Relaxed structures from a DFT study of gaseous nOctSH; name: 1-octanethiol

They can include metastable forms and fragments. An ion may have rearranged or come apart. Learned potentials proposed many of the starting structures.

The neutral form of the molecule with SMILES CCCCCCCCS (8 C, 18 H and 1 S atoms, singlet), relaxed in ωB97X-D3(BJ):
27
pbc="F F F"
C -4.604 0.815 -0.167
C -3.398 -0.122 -0.22
C -2.069 0.593 0.027
C -0.857 -0.337 -0.025
C 0.471 0.377 0.222
C 1.681 -0.555 0.162
C 3.005 0.161 0.418
C 4.234 -0.744 0.347
S 4.556 -1.468 -1.284
H -5.547 0.275 -0.348
H -4.522 1.611 -0.927
H -4.682 1.306 0.818
H -3.521 -0.927 0.527
H -3.362 -0.625 -1.203
H -2.102 1.097 1.01
H -1.944 1.398 -0.721
H -0.823 -0.841 -1.008
H -0.983 -1.143 0.722
H 0.439 0.879 1.207
H 0.595 1.183 -0.524
H 1.557 -1.365 0.905
H 1.719 -1.049 -0.823
H 3.124 0.991 -0.302
H 2.981 0.628 1.42
H 4.111 -1.612 1.013
H 5.136 -0.211 0.681
H 4.804 -0.316 -1.928

The cation of the molecule with SMILES CCCCCCCCS (8 C, 18 H and 1 S atoms, charge +1, doublet), relaxed in ωB97X-D3(BJ):
27
pbc="F F F"
C -3.156 2.146 0.307
C -2.029 1.154 0.024
C -1.874 0.103 1.126
C -0.882 -1.015 0.797
C 0.544 -0.553 0.568
C 1.586 -1.611 0.27
C 2.857 -1.043 -0.362
C 2.622 -0.506 -1.779
S 1.392 0.804 -1.879
H -3.238 2.901 -0.489
H -2.988 2.675 1.259
H -4.125 1.628 0.38
H -2.212 0.647 -0.942
H -1.083 1.717 -0.093
H -2.855 -0.358 1.323
H -1.576 0.596 2.069
H -1.226 -1.594 -0.078
H -0.84 -1.735 1.636
H 0.887 0.172 1.327
H 0.502 0.127 -0.407
H 1.853 -2.105 1.221
H 1.157 -2.396 -0.376
H 3.285 -0.249 0.272
H 3.627 -1.826 -0.445
H 2.247 -1.284 -2.461
H 3.544 -0.087 -2.215
H 1.982 1.694 -1.053

The anion of the molecule with SMILES CCCCCCCCS (8 C, 18 H and 1 S atoms, charge -1, doublet), relaxed in ωB97X-D3(BJ):
27
pbc="F F F"
C -4.209 0.761 -0.705
C -3.071 -0.188 -0.328
C -1.762 0.535 -0.01
C -0.618 -0.411 0.347
C 0.695 0.319 0.62
C 1.88 -0.627 0.802
C 3.219 0.114 0.88
C 4.399 -0.777 1.072
S 1.122 -0.014 -2.785
H -5.14 0.216 -0.937
H -3.94 1.359 -1.592
H -4.428 1.467 0.116
H -3.374 -0.803 0.54
H -2.888 -0.892 -1.158
H -1.931 1.255 0.816
H -1.452 1.123 -0.892
H -0.455 -1.094 -0.504
H -0.9 -1.032 1.222
H 0.59 0.97 1.511
H 0.908 0.973 -0.242
H 1.742 -1.249 1.707
H 1.912 -1.305 -0.068
H 3.332 0.673 -0.074
H 3.19 0.881 1.677
H 4.414 -1.769 0.607
H 5.344 -0.389 1.468
H 1.421 -0.096 -4.093

The neutral form of the molecule with SMILES [CH2]CCCCCC (7 C and 15 H atoms, doublet), relaxed in ωB97X-D3(BJ):
22
pbc="F F F"
C 3.311 0.18 -0.859
C 2.83 -0.415 0.422
C 1.453 0.092 0.866
C 0.321 -0.312 -0.079
C -1.048 0.207 0.356
C -2.183 -0.199 -0.585
C -3.548 0.325 -0.144
H 3.009 1.193 -1.147
H 4.092 -0.306 -1.449
H 2.813 -1.518 0.341
H 3.565 -0.201 1.228
H 1.234 -0.286 1.88
H 1.484 1.194 0.952
H 0.289 -1.415 -0.155
H 0.547 0.053 -1.097
H -1.015 1.31 0.432
H -1.273 -0.157 1.376
H -1.955 0.165 -1.603
H -2.214 -1.301 -0.66
H -3.814 -0.052 0.857
H -3.553 1.427 -0.094
H -4.345 0.018 -0.84

The cation of the molecule with SMILES [CH2]CCCCCC (7 C and 15 H atoms, charge +1, singlet), relaxed in ωB97X-D3(BJ):
22
pbc="F F F"
C 3.139 -0.458 -0.579
C 2.036 -0.429 0.411
C 1.524 0.754 1.007
C 0.434 0.463 -0.135
C -0.961 0.236 0.447
C -1.996 -0.081 -0.634
C -3.399 -0.254 -0.057
H 3.298 0.516 -1.063
H 3.026 -1.26 -1.321
H 1.679 -1.389 0.809
H 4.043 -0.69 0.017
H 1.062 0.673 1.995
H 2.068 1.687 0.83
H 0.66 -0.438 -0.769
H 0.538 1.279 -0.866
H -1.25 1.143 1.003
H -0.917 -0.584 1.185
H -1.997 0.728 -1.384
H -1.695 -1 -1.169
H -3.432 -1.077 0.675
H -3.737 0.664 0.45
H -4.123 -0.483 -0.852

The anion of the molecule with SMILES [CH2]CCCCCC (7 C and 15 H atoms, charge -1, singlet), relaxed in ωB97X-D3(BJ):
22
pbc="F F F"
C 2.767 1.667 1.046
C 2.852 0.349 0.281
C 1.588 -0.523 0.396
C 0.345 0.166 -0.163
C -0.937 -0.658 -0.034
C -2.178 0.039 -0.594
C -3.459 -0.785 -0.454
H 3.784 2.086 1.208
H 2.195 2.431 0.472
H 3.062 0.427 -0.824
H 3.694 -0.251 0.681
H 1.419 -0.738 1.467
H 1.729 -1.493 -0.129
H 0.514 0.415 -1.23
H 0.229 1.124 0.373
H -1.106 -0.895 1.033
H -0.809 -1.632 -0.545
H -2.305 1.01 -0.083
H -2.009 0.279 -1.66
H -3.67 -1.01 0.606
H -3.369 -1.75 -0.982
H -4.337 -0.258 -0.865

The neutral form of the molecule with SMILES [CH2]CCCCCCC (8 C and 17 H atoms, doublet), relaxed in ωB97X-D3(BJ):
25
pbc="F F F"
C 3.75 0.295 1.306
C 3.397 -0.805 0.362
C 2.193 -0.493 -0.534
C 0.881 -0.345 0.237
C -0.315 -0.016 -0.656
C -1.628 0.128 0.113
C -2.826 0.459 -0.778
C -4.133 0.6 0
H 3.557 1.339 1.038
H 4.35 0.101 2.2
H 4.271 -1.034 -0.284
H 3.21 -1.738 0.926
H 2.084 -1.29 -1.29
H 2.394 0.437 -1.097
H 0.994 0.442 1.004
H 0.679 -1.279 0.792
H -0.112 0.919 -1.21
H -0.426 -0.803 -1.424
H -1.516 0.914 0.882
H -1.832 -0.808 0.666
H -2.934 -0.328 -1.546
H -2.619 1.393 -1.33
H -4.062 1.404 0.752
H -4.978 0.839 -0.665
H -4.379 -0.332 0.535

The cation of the molecule with SMILES [CH2]CCCCCCC (8 C and 17 H atoms, charge +1, singlet), relaxed in ωB97X-D3(BJ):
25
pbc="F F F"
C 3.473 -0.517 1.312
C 2.547 -0.859 0.205
C 2.366 -0.068 -0.961
C 1.094 0.345 -0.078
C -0.226 0.011 -0.773
C -1.439 0.367 0.086
C -2.765 0.085 -0.625
C -3.979 0.439 0.231
H 3.737 0.55 1.327
H 3.108 -0.851 2.293
H 4.394 -1.09 1.094
H 2.07 -1.849 0.222
H 2.041 -0.571 -1.877
H 3.052 0.77 -1.117
H 1.251 1.396 0.207
H 1.051 -0.155 0.929
H -0.255 0.56 -1.729
H -0.24 -1.063 -1.028
H -1.391 1.434 0.366
H -1.401 -0.204 1.033
H -2.804 -0.981 -0.908
H -2.795 0.655 -1.57
H -3.98 1.509 0.498
H -4.915 0.227 -0.305
H -3.99 -0.141 1.168

The anion of the molecule with SMILES [CH2]CCCCCCC (8 C and 17 H atoms, charge -1, singlet), relaxed in ωB97X-D3(BJ):
25
pbc="F F F"
C -2.783 1.455 -0.621
C -2.988 -0.048 -0.452
C -1.889 -0.737 0.38
C -0.501 -0.566 -0.233
C 0.63 -1.14 0.62
C 2.023 -1.028 -0.012
C 2.446 0.395 -0.401
C 2.401 1.392 0.758
H -3.743 1.954 -0.875
H -2.075 1.678 -1.451
H -3.064 -0.647 -1.404
H -3.949 -0.231 0.069
H -2.105 -1.821 0.505
H -1.885 -0.275 1.384
H -0.48 -1.034 -1.238
H -0.359 0.517 -0.383
H 0.427 -2.206 0.836
H 0.626 -0.634 1.603
H 2.059 -1.664 -0.916
H 2.776 -1.445 0.686
H 3.47 0.358 -0.817
H 1.797 0.761 -1.214
H 2.989 1.03 1.619
H 2.811 2.371 0.457
H 1.368 1.562 1.099

The neutral form of the molecule with SMILES CCCCCCCC[S] (8 C, 17 H and 1 S atoms, doublet), relaxed in ωB97X-D3(BJ):
26
pbc="F F F"
C 4.49 -0.104 0.269
C 3.17 0.618 -0.001
C 1.946 -0.284 0.163
C 0.622 0.43 -0.105
C -0.601 -0.471 0.059
C -1.924 0.247 -0.204
C -3.146 -0.654 -0.04
C -4.466 0.077 -0.275
S -4.865 1.344 0.923
H 5.353 0.569 0.144
H 4.625 -0.954 -0.42
H 4.521 -0.503 1.296
H 3.178 1.036 -1.023
H 3.075 1.484 0.679
H 1.936 -0.703 1.186
H 2.038 -1.151 -0.517
H 0.633 0.849 -1.128
H 0.53 1.297 0.575
H -0.511 -1.338 -0.621
H -0.612 -0.89 1.082
H -2.019 1.106 0.483
H -1.916 0.669 -1.226
H -3.08 -1.5 -0.749
H -3.153 -1.09 0.973
H -5.323 -0.621 -0.243
H -4.501 0.536 -1.278

The cation of the molecule with SMILES CCCCCCCC[S] (8 C, 17 H and 1 S atoms, charge +1, singlet), relaxed in ωB97X-D3(BJ):
26
pbc="F F F"
C 4.323 -1.373 -1.005
C 3.363 -0.206 -0.781
C 1.954 -0.662 -0.396
C 0.991 0.504 -0.172
C -0.413 0.034 0.213
C -1.373 1.233 0.416
C -2.703 0.762 0.846
C -5.387 0.226 0.841
S -4.034 1.004 -0.045
H 5.327 -1.017 -1.28
H 3.968 -2.032 -1.814
H 4.424 -1.986 -0.094
H 3.306 0.41 -1.696
H 3.758 0.456 0.009
H 2.006 -1.277 0.521
H 1.554 -1.323 -1.186
H 0.933 1.117 -1.089
H 1.385 1.165 0.62
H -0.819 -0.624 -0.574
H -0.367 -0.564 1.139
H -0.979 1.866 1.233
H -1.439 1.848 -0.494
H -5.034 -0.231 1.774
H -2.786 0.2 1.787
H -6.135 1.004 1.049
H -5.822 -0.534 0.177

The anion of the molecule with SMILES CCCCCCCC[S] (8 C, 17 H and 1 S atoms, charge -1, singlet), relaxed in ωB97X-D3(BJ):
26
pbc="F F F"
C 4.491 -0.089 0.297
C 3.17 0.619 -0.003
C 1.945 -0.28 0.17
C 0.619 0.421 -0.126
C -0.607 -0.476 0.045
C -1.93 0.236 -0.235
C -3.158 -0.658 -0.08
C -4.486 0.097 -0.233
S -4.783 1.358 1.043
H 5.356 0.582 0.164
H 4.636 -0.958 -0.368
H 4.513 -0.463 1.335
H 3.188 1.012 -1.036
H 3.066 1.502 0.653
H 1.926 -0.673 1.204
H 2.047 -1.164 -0.487
H 0.639 0.818 -1.158
H 0.515 1.302 0.533
H -0.505 -1.358 -0.618
H -0.624 -0.873 1.077
H -2.06 1.092 0.448
H -1.912 0.654 -1.261
H -3.102 -1.486 -0.821
H -3.14 -1.121 0.924
H -5.302 -0.65 -0.225
H -4.504 0.556 -1.242

The neutral form of the molecule with SMILES CCCCCCC[CH]S (8 C, 17 H and 1 S atoms, doublet), relaxed in ωB97X-D3(BJ):
26
pbc="F F F"
C -4.14 0.556 1.643
C -2.945 -0.317 1.266
C -1.755 0.487 0.741
C -0.554 -0.379 0.362
C 0.635 0.425 -0.164
C 1.834 -0.444 -0.541
C 3.026 0.372 -1.072
C 4.211 -0.457 -1.455
S 4.25 -1.421 -2.881
H -4.982 -0.047 2.017
H -4.501 1.132 0.774
H -3.871 1.28 2.43
H -2.624 -0.907 2.143
H -3.25 -1.054 0.502
H -2.072 1.077 -0.139
H -1.447 1.225 1.504
H -0.861 -1.118 -0.4
H -0.236 -0.969 1.242
H 0.318 1.013 -1.044
H 0.943 1.164 0.599
H 1.534 -1.182 -1.306
H 2.16 -1.031 0.336
H 3.333 1.104 -0.305
H 2.689 0.964 -1.944
H 4.958 -0.747 -0.711
H 3.351 -0.724 -3.597

The cation of the molecule with SMILES CCCCCCC[CH]S (8 C, 17 H and 1 S atoms, charge +1, singlet), relaxed in ωB97X-D3(BJ):
26
pbc="F F F"
C 4.458 0.184 0.123
C 3.139 -0.339 -0.441
C 1.915 0.258 0.254
C 0.591 -0.261 -0.306
C -0.629 0.339 0.393
C -1.952 -0.186 -0.173
C -3.156 0.422 0.536
C -4.506 0.022 0.112
S -4.941 -1.026 -1.06
H 4.532 1.279 0.015
H 5.321 -0.261 -0.395
H 4.554 -0.052 1.196
H 3.084 -0.12 -1.522
H 3.106 -1.439 -0.351
H 1.943 1.36 0.164
H 1.965 0.04 1.336
H 0.561 -1.362 -0.215
H 0.538 -0.041 -1.388
H -0.583 0.118 1.474
H -0.605 1.439 0.3
H -1.998 0.046 -1.252
H -1.975 -1.286 -0.069
H -3.157 1.532 0.482
H -3.134 0.239 1.631
H -5.365 0.469 0.634
H -3.703 -1.375 -1.478

The anion of the molecule with SMILES CCCCCCC[CH]S (8 C, 17 H and 1 S atoms, charge -1, singlet), relaxed in ωB97X-D3(BJ):
26
pbc="F F F"
C -1.949 -1.709 -0.032
C -2.184 -0.708 -1.165
C -2.056 0.757 -0.722
C -0.727 1.109 -0.043
C 0.507 0.922 -0.928
C 1.832 1.151 -0.182
C 2.472 -0.142 0.358
C 1.613 -0.963 1.301
S 1.335 -0.218 2.858
H -2.119 -2.744 -0.377
H -2.64 -1.52 0.809
H -0.918 -1.64 0.362
H -1.468 -0.91 -1.98
H -3.19 -0.857 -1.603
H -2.211 1.412 -1.602
H -2.883 0.985 -0.022
H -0.583 0.498 0.861
H -0.768 2.161 0.296
H 0.516 -0.107 -1.327
H 0.427 1.601 -1.801
H 2.557 1.654 -0.851
H 1.662 1.842 0.664
H 2.727 -0.775 -0.518
H 3.462 0.155 0.803
H 2.008 -1.987 1.419
H 2.576 0.033 3.423

The neutral form of the molecule with SMILES [CH2]CCCCCS (6 C, 13 H and 1 S atoms, doublet), relaxed in ωB97X-D3(BJ):
20
pbc="F F F"
C -2.523 0.628 -1.212
C -2.38 0.119 0.183
C -1.114 -0.714 0.415
C 0.177 0.089 0.254
C 1.435 -0.753 0.458
C 2.739 0.039 0.373
S 3.121 0.722 -1.262
H -2.114 0.06 -2.055
H -3.175 1.477 -1.439
H -2.407 0.963 0.897
H -3.265 -0.501 0.444
H -1.105 -1.563 -0.293
H -1.148 -1.159 1.425
H 0.175 0.929 0.973
H 0.194 0.542 -0.751
H 1.392 -1.235 1.451
H 1.46 -1.567 -0.287
H 3.596 -0.614 0.596
H 2.758 0.853 1.114
H 2.186 1.683 -1.284

The cation of the molecule with SMILES [CH2]CCCCCS (6 C, 13 H and 1 S atoms, charge +1, singlet), relaxed in ωB97X-D3(BJ):
20
pbc="F F F"
C 2.236 1.188 0.357
C 0.91 0.442 0.429
C 0.781 -0.742 -0.531
C -0.451 -1.623 -0.261
C -1.691 -0.827 0.184
C -1.795 0.526 -0.509
S -0.424 1.62 -0.042
H 2.464 1.499 -0.674
H 2.247 2.077 1.006
H 3.036 0.515 0.699
H 0.688 0.129 1.459
H 1.701 -1.34 -0.442
H 0.783 -0.36 -1.568
H -0.216 -2.367 0.515
H -0.68 -2.194 -1.174
H -2.608 -1.394 -0.039
H -1.693 -0.671 1.275
H -1.731 0.451 -1.605
H -2.71 1.085 -0.264
H -0.849 1.987 1.184

The anion of the molecule with SMILES [CH2]CCCCCS (6 C, 13 H and 1 S atoms, charge -1, singlet), relaxed in ωB97X-D3(BJ):
20
pbc="F F F"
C -1.538 1.089 -1.926
C -1.985 0.069 -0.878
C -0.84 -0.775 -0.303
C 0.219 0.027 0.454
C 1.303 -0.837 1.093
C 2.43 -0.019 1.741
S 3.387 0.996 0.573
H -1.011 0.591 -2.758
H -2.397 1.637 -2.349
H -2.493 0.596 -0.049
H -2.744 -0.601 -1.324
H -0.351 -1.328 -1.127
H -1.267 -1.544 0.367
H -0.275 0.633 1.24
H 0.733 0.74 -0.211
H 0.839 -1.51 1.846
H 1.75 -1.483 0.315
H 3.101 -0.724 2.266
H 1.981 0.618 2.528
H -0.842 1.827 -1.499
